Relaxed structures: amorphous As32Si10Te58

A learned potential made each cell by melting and quenching, and DFT then relaxed it at 0 K.

A cell of the glass, with its volume free (As32Si10Te58), relaxed in r2SCAN+rVV10:
100
Lattice="14.9304 0 0 0 14.9304 0 0 0 14.9304" pbc="T T T"
Te 13.797 5.311 0.195
Si 11.28 5.615 0.158
Te 5.213 13.067 0.421
Te 1.084 10.172 0.463
Te 10.857 7.997 0.77
Te 5.45 8.214 0.907
Te 12.329 1.48 1.1
As 13.055 13.781 1.094
As 4.444 4.664 1.297
As 3.302 6.827 1.67
As 0.357 14.783 1.794
Te 7.46 1.009 1.935
Te 7.79 6.427 1.859
As 6.804 11.592 1.912
Te 10.053 4.405 2.111
Te 13.856 10.785 2.066
As 2.454 3.544 2.247
Te 3.372 1.112 2.414
Te 12.936 7.205 2.725
Si 7.689 13.621 2.932
As 14.076 1.651 3.048
As 6.099 4.795 3.142
Te 9.575 10.41 3.34
Te 10.102 13.117 3.547
As 12.128 4.942 3.824
Te 1.416 13.595 3.919
Te 5.175 11.571 4.012
Si 0.101 11.489 4.241
As 3.308 2.866 4.45
As 12.831 0.109 4.54
Te 5.146 6.821 4.497
Te 10.745 1.742 4.761
Te 1.802 9.683 4.754
As 6.168 13.876 4.827
Te 14.904 6.039 4.916
Te 12.558 9.332 5.438
Te 0.87 2.545 5.458
Te 7.841 10.106 5.546
Si 14.863 8.337 5.856
Te 8.877 4.603 5.955
As 11.209 5.804 6.008
As 13.432 11.696 6.051
Te 3.439 5.461 6.256
Te 7.946 13.19 6.659
Te 13.813 0.322 6.973
Te 7.666 1.069 7.104
Si 10.175 1.369 7.206
As 12.478 3.968 7.175
Te 2.24 12.076 7.404
As 5.507 4.334 7.468
Te 7.217 6.341 7.539
Te 9.64 9.046 7.507
Te 3.685 0.879 7.944
Te 4.43 8.472 7.882
Te 5.769 10.901 7.936
Si 14.879 11.044 7.887
Te 11.39 14.184 7.918
Te 1.824 2.953 8.036
As 0.415 8.662 8.157
As 10.574 3.251 8.656
Te 13.924 5.193 9.003
As 13.168 7.711 8.967
As 1.956 14.138 9.037
As 7.85 9.315 9.403
Te 5.812 13.588 9.768
As 4.75 4.2 9.86
Te 14.181 12.187 10.072
Te 2.742 5.871 10.316
Si 3.933 8.083 10.336
Te 11.704 1.643 10.476
Te 8.785 11.569 10.465
As 12.304 10.375 10.672
Te 7.047 1.079 10.759
Te 6.886 5.404 10.779
Te 9.733 7.848 10.9
As 3.466 13.633 10.973
Te 2.444 9.915 11.187
As 3.677 1.156 11.26
Te 1.009 1.224 11.407
Te 13.677 8.266 11.486
As 5.852 8.296 11.761
Si 9.525 9.95 12.266
Te 10.676 13.369 12.574
As 13.915 4.156 12.72
Te 4.754 10.548 12.674
As 11.92 2.701 12.905
Te 10.346 4.811 12.886
As 11.614 10.902 13.023
Si 6.641 0.415 13.15
As 6.89 12.959 13.319
Te 5.863 4.732 13.368
Si 4.891 7.037 13.569
Te 14.078 13.341 13.607
Te 0.737 2.552 13.792
Te 4.313 1.15 13.868
Te 2.409 6.927 14.053
Te 8.027 9.886 14.253
Te 1.688 12.713 14.4
As 8.595 0.991 14.492
As 9.01 13.441 14.617

A cell of the glass, with its volume free (As32Si10Te58), relaxed in r2SCAN+rVV10:
100
Lattice="14.836 0 0 0 14.836 0 0 0 14.836" pbc="T T T"
Te 0.086 10.29 0.055
As 12.806 2.197 0.254
Te 8.947 14.048 0.424
As 2.778 5.464 0.529
Si 3.315 0.101 0.606
Te 3.757 12.419 0.599
As 5.547 0.948 0.706
As 7.285 10.464 0.796
As 11.584 13.314 0.911
As 6.382 6.624 1.215
Te 12.769 6.084 1.362
As 14.093 3.807 1.757
As 5.688 3.15 1.877
Te 9.166 3.293 1.937
As 9.307 9.947 2.144
Te 14.243 12.283 2.067
Te 12.025 0.761 2.279
Te 8.725 5.989 2.325
Te 1.59 0.656 2.395
As 3.412 3.918 2.414
Te 1.418 7.623 2.634
Te 6.494 14.27 2.659
Te 3.603 9.252 3.165
Te 13.094 10.001 3.173
Te 9.69 12.29 3.382
As 4.481 5.625 3.948
Te 7.87 8.74 4.01
Te 2.419 13.608 4.277
Si 2.28 6.228 4.57
Te 11.639 4.711 4.844
Te 13.518 6.771 4.789
Te 6.329 10.927 4.883
Te 4.901 14.573 4.949
As 1.001 4.239 5.046
As 2.886 2.576 5.252
Si 12.608 11.181 5.343
Te 13.522 13.513 5.27
Te 6.734 2.887 5.389
Te 2.11 10.331 5.4
As 10.262 11.029 5.635
Te 12.833 2.407 5.757
Te 8.862 14.804 5.804
As 4.565 4.217 5.994
Te 5.839 7.512 6.621
Te 8.41 4.634 6.717
Te 2.247 7.815 6.684
As 13.603 9.767 6.999
Si 10.14 12.991 6.961
As 14.544 6.992 7.257
As 6.777 9.945 7.283
As 0.853 4.737 7.448
Te 10.294 7.759 7.531
Te 2.293 1.427 7.607
Te 12.427 13.679 7.814
As 13.435 3.774 7.93
Te 0.687 11.06 8.081
Te 9.694 1.414 8.28
Te 4.768 11.098 8.541
Te 5.813 0.005 8.572
Te 11.684 9.805 8.773
As 6.978 4.251 8.896
Te 10.981 5.432 8.871
Si 6.032 6.471 8.94
Te 8.976 12.243 9.089
Si 8.178 14.613 9.446
Te 3.241 2.952 9.742
Te 13.786 1.959 9.825
Te 3.77 6.901 10.025
As 5.052 9.227 10.312
Te 2.344 13.177 10.376
Te 7.525 7.798 10.539
Te 0.063 7.971 10.485
Si 4.845 1.15 10.588
Te 8.76 5.163 10.71
Te 14.725 5.196 10.682
Te 11.2 2.355 10.779
As 8.441 0.051 11.785
As 2.101 10.981 11.81
Te 14.011 13.541 11.775
Te 11.207 7.123 11.948
Te 6.727 2.016 12.064
As 3.937 14.358 12.086
Te 7.057 12.657 12.211
As 4.512 10.552 12.329
As 12.776 5.07 12.474
Te 0.967 7.869 13.149
Te 11.626 14.173 13.147
As 2.286 0.865 13.401
Te 4.193 4.429 13.362
Te 10.901 10.97 13.5
Te 4.42 8.562 14.005
Si 1.729 11.996 13.963
As 0.503 14.042 13.956
Si 14.201 6.027 14.101
Si 8.541 11.831 14.101
As 7.087 8.338 14.256
Te 10.486 3.249 14.351
Te 10.677 8.276 14.467
As 0.758 4.167 14.61
As 6.421 4.484 14.701

A cell of the glass, with its volume free (As32Si10Te58), relaxed in r2SCAN+rVV10:
100
Lattice="14.9009 0 0 0 14.9009 0 0 0 14.9009" pbc="T T T"
Te 9.916 12.906 0.188
Si 7.137 2.762 0.261
Te 3.42 2.487 0.437
As 10.029 4.539 0.566
Si 6.322 4.954 0.615
Te 12.263 7.718 0.573
Si 12.331 4.006 0.879
As 0.286 9.035 0.868
Te 7.513 9.517 1.007
As 13.626 10.985 1.088
As 4.018 4.883 1.246
As 5.584 1.254 1.276
As 5.083 12.347 1.321
Te 0.879 5.713 1.492
Te 9.168 2.281 1.626
Te 2.986 9.33 1.64
Te 0.23 1.717 1.793
As 14.638 13.043 2.047
As 13.213 5.821 2.114
Te 2.862 13.414 2.268
Te 8.268 13.573 2.361
Te 7.3 6.237 2.522
Te 10.928 9.006 2.699
Te 12.623 2.312 2.765
Si 13.177 10.08 3.271
As 1.882 11.133 3.443
Te 12.358 13.646 3.417
Si 4.339 4.644 3.638
As 6.66 4.222 4.057
Te 0.029 8.561 4.225
Te 10.736 6.209 4.504
Te 3.596 6.899 4.475
Te 5.605 10.459 4.497
Te 3.128 2.699 4.734
Te 9.238 12.319 4.692
Te 5.833 14.671 4.769
As 12.683 11.606 5.017
Te 0.559 3.628 5.055
As 3.438 11.638 5.349
Te 10.033 3.694 5.494
As 0.165 12.049 5.469
Si 6.821 12.462 5.504
Te 8.523 7.665 5.579
Te 14.833 14.65 5.752
As 7.261 5.382 6.213
Te 4.872 6.388 6.864
As 11.531 0.556 7.08
Te 2.783 9.904 7.21
Te 0.907 5.293 7.254
Te 13.955 8.749 7.346
Te 5.553 0.666 7.39
Te 2.147 14.622 7.416
As 9.094 14.849 7.413
As 0.441 10.974 7.733
Te 11.347 4.266 7.896
Te 6.637 9.582 8.02
Te 6.461 12.418 8.03
Te 10.456 8.124 8.253
Te 12.332 13.365 8.447
Te 6.967 2.951 8.487
As 2.069 3.419 8.685
As 9.714 12.803 8.702
As 11.35 1.991 9.098
As 0.893 13.524 9.427
As 8.91 1.349 9.454
As 3.76 5.017 9.58
Te 12.68 8.638 9.919
Te 7.551 5.427 9.984
Te 8.527 9.224 9.995
Te 13.928 5.179 10.276
Te 2.294 7.078 10.371
Te 3.248 12.986 10.516
As 0.819 3.396 10.836
Te 14.774 0.79 10.906
Te 3.97 1.105 11.053
Te 4.652 8.382 11.051
Te 9.283 13.782 11.164
Te 10.47 5.547 11.726
Te 4.071 3.89 12.021
Si 6.617 4.53 12.089
Te 11.336 12.111 12.145
Te 6.802 11.184 12.442
Te 14.895 12.131 12.621
As 1.849 0.809 12.679
As 12.957 5.638 12.727
As 7.755 2.568 12.839
Te 11.573 1.806 12.924
Te 10.503 9.542 12.886
As 2.304 13.262 12.992
Te 0.68 9.074 13.185
Si 9.877 3.634 13.254
As 4.775 7.506 13.528
As 6.943 6.286 13.644
Te 1.235 6.165 13.69
As 13.47 3.405 13.751
Si 5.682 9.621 14.126
Si 8.73 10.855 14.152
Te 5.743 14.213 14.428
As 3.781 10.936 14.634
Te 14.412 14.612 14.861

A cell of the glass, with its volume free (As32Si10Te58), relaxed in r2SCAN+rVV10:
100
Lattice="14.8626 0 0 0 14.8626 0 0 0 14.8626" pbc="T T T"
Te 13.68 11.142 0.003
Te 2.942 0.803 0.393
As 10.998 2.021 0.398
Si 5.656 4.945 0.422
As 5.8 7.304 0.432
Te 0.705 13.087 0.408
Te 9.374 5.261 0.476
Te 14.364 4.27 0.56
As 12.163 14.651 0.701
As 6.41 10.859 0.848
Si 3.19 3.237 1.031
Te 8.081 12.817 0.956
Te 10.138 10.732 1.058
As 8.151 7.474 1.195
Te 11.629 7.984 1.239
Te 6.78 2.005 1.646
Si 12.78 2.777 1.824
As 5.037 3.773 2.449
Te 2.602 10.35 2.394
Te 14.076 8.034 2.479
As 13.563 0.634 2.576
Te 1.379 4.096 2.576
Te 2.654 7.557 2.772
Te 5.145 10.975 3.237
As 10.643 12.982 3.696
Te 9.999 1.98 3.842
Te 12.841 11.58 3.804
Te 11.939 3.989 3.89
Te 4.531 0.107 3.957
As 10.804 7.087 3.999
Si 11.779 0.184 4.091
Te 6.737 6.027 4.408
Te 9.177 9.248 4.356
As 1.27 13.525 4.511
Te 7.114 14.852 4.786
As 12.907 8.101 4.906
Te 3.385 7.353 5.403
Te 7.374 12.149 5.548
Si 14.043 12.995 5.544
As 1.763 11.327 5.646
Te 3.338 1.833 5.842
Te 14.371 6.088 5.827
As 14.39 1.717 5.914
As 6.227 4.072 6.115
As 7.894 7.693 6.105
As 9.833 12.854 6.115
Si 1.407 0.283 6.213
As 12.675 14.818 6.281
As 1.105 8.087 6.537
Te 10.054 6.328 6.651
Te 10.532 10.487 6.91
Te 4.019 11.635 6.979
Te 8.485 3.492 7.291
As 0.063 11.722 7.432
Te 12.205 3.919 7.893
Te 1.523 3.998 7.925
Te 5.178 5.643 8.02
Te 6.765 1.421 8.264
As 14.34 2.385 8.296
Te 6.082 9.337 8.434
Te 0.891 14.031 8.549
Te 2.044 7.602 8.957
Te 11.934 12.061 8.988
Te 12.735 8.021 9.205
As 2.938 11.092 9.346
Te 10.746 0.952 9.457
As 3.014 2.531 9.541
Te 7.801 12.842 9.647
Te 7.943 7.712 9.711
As 3.284 13.531 9.74
Te 12.111 5.475 10.131
Si 10.179 13.456 10.171
As 4.573 4.373 10.253
Si 6.308 2.733 10.376
As 0.086 8.536 10.534
As 9.721 9.498 10.607
As 5.02 10.439 10.607
Te 8.372 3.969 11.214
Si 9.9 1.968 11.621
Te 1.384 2.541 11.631
As 4.071 8.398 11.713
Te 8.13 11.191 11.917
Te 5.46 0.891 11.966
Te 13.128 14.117 11.963
Te 0.115 6.459 12.142
Te 13.682 11.344 12.133
Te 2.244 13.426 12.138
As 10.512 13.083 12.537
Si 3.012 0.93 12.707
Te 6.344 7.324 12.705
Te 10.617 8.19 12.718
Te 11.941 2.861 12.896
Te 8.845 0.197 13.121
Te 3.633 4.579 13.811
Te 3.159 9.744 13.789
Te 4.848 12.086 14.046
As 14.167 0.207 14.199
As 8.718 9.213 14.276
As 7.498 3.607 14.511
Te 0.934 7.597 14.476

A cell of the glass, with its volume free (As32Si10Te58), relaxed in r2SCAN+rVV10:
100
Lattice="14.8732 0 0 0 14.8732 0 0 0 14.8732" pbc="T T T"
Te 4.047 4.707 0.031
Si 1.85 10.13 0.086
Si 4.483 2.195 0.163
As 10.322 2.095 0.27
Te 2.075 7.675 0.43
Te 13.172 9.383 0.589
Si 7.767 9.85 0.626
Te 3.831 11.54 0.779
Te 6.1 8.015 0.93
Te 6.66 14.384 0.946
Te 6.855 2.259 0.99
As 0.11 11.044 1.438
Te 10.203 12.347 1.549
As 2.957 0.964 1.564
Te 8.796 5.582 1.743
As 1.45 2.92 1.817
Te 11.21 4.114 1.764
As 10.295 7.711 2.064
Te 14.55 13.91 2.455
As 8.037 11.193 2.57
Te 4.697 9.682 2.655
Te 14.175 1.822 2.958
As 2.089 4.897 3.317
Te 0.963 9.641 3.458
Te 5.973 13.839 3.57
Te 4.166 1.091 3.895
Te 14.399 5.338 3.853
Te 8.775 9.022 3.866
Te 8.561 1.898 4.293
Te 5.192 4.462 4.324
Te 11.922 10.915 4.441
As 9.657 14.426 4.628
As 5.216 7.116 4.723
As 13.623 12.93 4.817
As 10.733 3.096 5.24
Si 0.584 11.427 5.193
Te 11.885 0.755 5.38
As 2.816 3.726 5.359
Te 2.808 7.574 5.622
Te 2.652 12.73 5.735
Te 14.452 3.519 5.954
Te 8.524 6.227 6.014
Te 12.195 7.211 6.092
Si 12.805 9.637 6.489
Te 6.33 9.897 6.564
Te 6.018 0.99 6.801
Te 8.926 13.191 6.877
As 6.266 7.326 6.96
As 0.253 9.901 6.962
As 2.898 5.437 7.199
Si 10.122 7.466 7.538
As 9.638 9.834 7.631
Te 9.993 3.381 7.797
Te 0.041 0.535 7.857
Te 0.377 5.391 7.925
Si 1.491 13.35 7.883
As 5.709 3.22 8.145
Te 12.638 12.664 8.1
Te 5.555 13.407 8.112
Te 3.688 9.249 8.475
As 11.894 10.146 8.615
As 8.732 0.102 8.839
As 0.082 11.582 8.787
Te 11.069 1.235 9.158
Te 3.34 2.786 9.289
Te 3.301 13.642 9.672
Te 10.19 6.34 9.809
Te 1.457 7.9 9.752
Te 8.146 9.708 9.777
Te 7.364 3.031 10.173
Te 5 6.423 10.346
Te 13.126 3.837 10.623
Te 8.864 12.996 10.626
Te 0.104 14.758 10.926
As 0.517 2.493 10.97
Te 4.452 10.324 10.958
As 10.1 8.596 11.219
Si 4.091 3.211 11.652
As 6.059 4.51 11.883
Te 12.64 11.401 11.861
Te 13.73 7.312 11.97
As 4.672 8.091 12.321
As 11.998 0.086 12.452
As 2.09 7.949 12.471
As 2.556 4.694 12.747
As 1.351 10.339 12.652
Te 4.366 0.992 12.798
Si 12.133 3.718 12.948
Te 9.608 3.41 12.985
Te 9.37 14.517 13.006
Te 8.707 7.366 13.084
Si 13.964 9.588 13.058
Te 0.82 2.908 13.562
Te 7.168 11.435 13.623
Te 0.511 13.975 13.717
As 9.766 11.95 13.839
As 12.908 13.103 13.877
As 12.647 1.756 14.239
Te 12.723 5.806 14.327
As 9.852 8.972 14.815

A cell of the glass, with its volume free (As32Si10Te58), relaxed in r2SCAN+rVV10:
100
Lattice="14.9876 0 0 0 14.9876 0 0 0 14.9876" pbc="T T T"
Te 10.971 10.3 0.099
Te 3.153 12.377 0.337
Te 9.764 3.624 0.415
Te 11.136 14.658 0.534
Te 7.346 9.05 0.628
Si 9.925 12.486 0.828
Te 1.449 3.078 0.928
Te 13.966 14.38 1.091
As 13.343 5.358 1.41
As 0.296 10.009 1.402
As 7.679 4.548 1.738
Te 5.324 1.757 1.787
Te 1.968 14.425 1.761
Te 11.743 3.488 2.347
Te 3.931 4.045 2.349
Te 1.625 6.644 2.433
As 2.482 10.794 2.372
Te 13.689 11.644 2.669
Te 9.001 1.048 2.834
As 0.174 4.504 2.846
Te 12.624 7.515 2.867
Si 14.958 8.428 3.134
Te 9.114 6.208 3.16
Te 5.117 7.557 3.244
Te 9.286 12.002 3.237
As 7.089 2.764 3.451
As 1.297 12.579 3.656
As 7.728 14.039 3.863
As 5.718 10.005 3.979
Te 0.556 1.095 4.437
Si 7.185 6.999 4.564
Te 12.158 14.266 4.723
Te 3.847 13.079 4.928
Te 2.648 4.45 5.335
As 3.572 10.486 5.265
As 7.591 9.166 5.442
As 14.013 6.049 5.544
Te 0.492 9.336 5.483
Te 11.737 4.846 5.92
Te 2.775 1.79 5.955
Te 11.741 9.495 5.956
Si 14.056 0.084 6.221
Te 7.094 5.115 6.237
Te 8.268 14.137 6.597
Te 7.685 1.838 6.698
Si 10.842 14.478 6.883
As 13.687 8.113 6.951
Te 3.934 7.804 7.052
As 11.054 1.818 7.208
Te 0.11 12.956 7.199
Te 0.736 5.161 7.372
Si 6.218 8.908 7.381
As 2.675 13.467 7.375
As 13.452 1.705 7.881
Te 9.948 8.607 7.915
Si 5.511 6.073 7.972
Te 3.093 10.954 8.008
As 8.874 11.036 8.044
As 6.267 11.169 7.969
Te 11.925 5.357 8.679
Te 11.76 13.043 8.692
Te 4.114 4.313 9.039
As 7.149 7.428 9.057
As 9.497 4.402 9.2
As 9.834 1.905 9.345
Te 4.952 0.643 9.624
As 13.446 0.076 9.761
Te 0.786 7.412 9.993
As 6.095 2.973 10.1
Te 14.166 10.746 10.223
Si 6.435 10.873 10.333
As 8.592 13.801 10.318
As 8.774 11.337 10.499
Te 0.899 1.725 10.651
As 1.171 12.362 10.812
Te 5.783 8.526 11.02
Te 11.767 1.552 11.178
Te 12.107 7.605 11.151
Si 6.495 14.483 11.238
As 1.692 5.395 11.459
Te 9.556 4.59 11.804
Te 14.373 4.136 11.883
Te 5.121 12.419 11.866
Te 9.459 7.34 11.959
As 0.151 9.026 12.016
Te 2.382 10.382 12.103
As 5.132 2.974 12.4
Te 9.866 13.971 12.665
Te 14.738 13.337 12.836
Si 0.851 0.629 12.92
Te 7.108 1.256 13.019
Te 6.185 5.328 13.06
Te 13.119 6.309 13.395
Te 1.747 6.682 13.747
As 8.721 10.211 13.668
Te 3.134 0.655 13.928
As 8.137 12.601 14.228
Te 14.126 1.854 14.469
Te 4.79 8.944 14.542
As 4.28 6.339 14.648
